Relaxed crystal structures

BaLa2O4 (Fd-3m), relaxed in HSE06:
{"group": "Fd-3m", "origin": 2, "cell": {"a": 10.464}, "sites": [["Ba", "8a", 0.125, 0.125, 0.125], ["La", "16d", 0.5, 0.5, 0.5], ["O", "32e", 0.2679, 0.2679, 0.2679]]}

ZnB2O4 (I-4), relaxed in HSE06:
{"group": "I-4", "cell": {"a": 4.204, "c": 6.57}, "sites": [["Zn", "2b", 0, 0, 0.5], ["B", "2a", 0, 0, 0], ["B", "2c", 0, 0.5, 0.25], ["O", "8g", 0.1492, 0.2509, 0.1256]]}

ZnB2O4 (R-3), relaxed in HSE06:
{"group": "R-3", "cell": {"a": 12.284, "c": 8.107}, "sites": [["Zn", "18f", 0.1949, 0.9841, 0.7606], ["B", "18f", 0.1999, 1.003, 0.4189], ["B", "18f", 0.1921, 0.9758, 0.0867], ["O", "18f", 0.1872, 0.1389, 0.7463], ["O", "18f", 0.3608, 0.0044, 0.7501], ["O", "18f", 0.1067, 0.8864, 0.9592], ["O", "18f", 0.1253, 0.9147, 0.5483]]}

MgSc2O4 (Fd-3m), relaxed in HSE06:
{"group": "Fd-3m", "origin": 2, "cell": {"a": 8.741}, "sites": [["Mg", "8a", 0.125, 0.125, 0.125], ["Sc", "16d", 0.5, 0.5, 0.5], ["O", "32e", 0.2591, 0.2591, 0.2591]]}

BeAl2O4 (Pnma), relaxed in HSE06:
{"group": "Pnma", "cell": {"a": 9.391, "b": 5.466, "c": 4.416}, "sites": [["Al", "4a", 0, 0, 0], ["Al", "4c", 0.2724, 0.25, 0.9949], ["Be", "4c", 0.0924, 0.25, 0.4323], ["O", "4c", 0.0903, 0.25, 0.7866], ["O", "4c", 0.4334, 0.25, 0.2409], ["O", "8d", 0.1632, 0.016, 0.2568]]}

BeAl2O4 (Fd-3m), relaxed in HSE06:
{"group": "Fd-3m", "origin": 2, "cell": {"a": 7.68}, "sites": [["Be", "8a", 0.125, 0.125, 0.125], ["Al", "16d", 0.5, 0.5, 0.5], ["O", "32e", 0.2545, 0.2545, 0.2545]]}

Ca2HfO4 (Pbca), relaxed in HSE06:
{"group": "Pbca", "cell": {"a": 5.649, "b": 5.772, "c": 11.834}, "sites": [["Hf", "4a", 0, 0, 0], ["Ca", "8c", 0.0119, 0.0547, 0.345], ["O", "8c", 0.1971, 0.3012, 0.0338], ["O", "8c", 0.9045, 0.9578, 0.1678]]}

Na2MoO4 (Fd-3m), relaxed in HSE06:
{"group": "Fd-3m", "origin": 2, "cell": {"a": 9.119}, "sites": [["Mo", "8a", 0.125, 0.125, 0.125], ["Na", "16d", 0.5, 0.5, 0.5], ["O", "32e", 0.2365, 0.2365, 0.2365]]}

Li2WO4 (Fd-3m), relaxed in PBE0:
{"group": "Fd-3m", "origin": 2, "cell": {"a": 8.467}, "sites": [["W", "8a", 0.125, 0.125, 0.125], ["Li", "16d", 0.5, 0.5, 0.5], ["O", "32e", 0.2461, 0.2461, 0.2461]]}
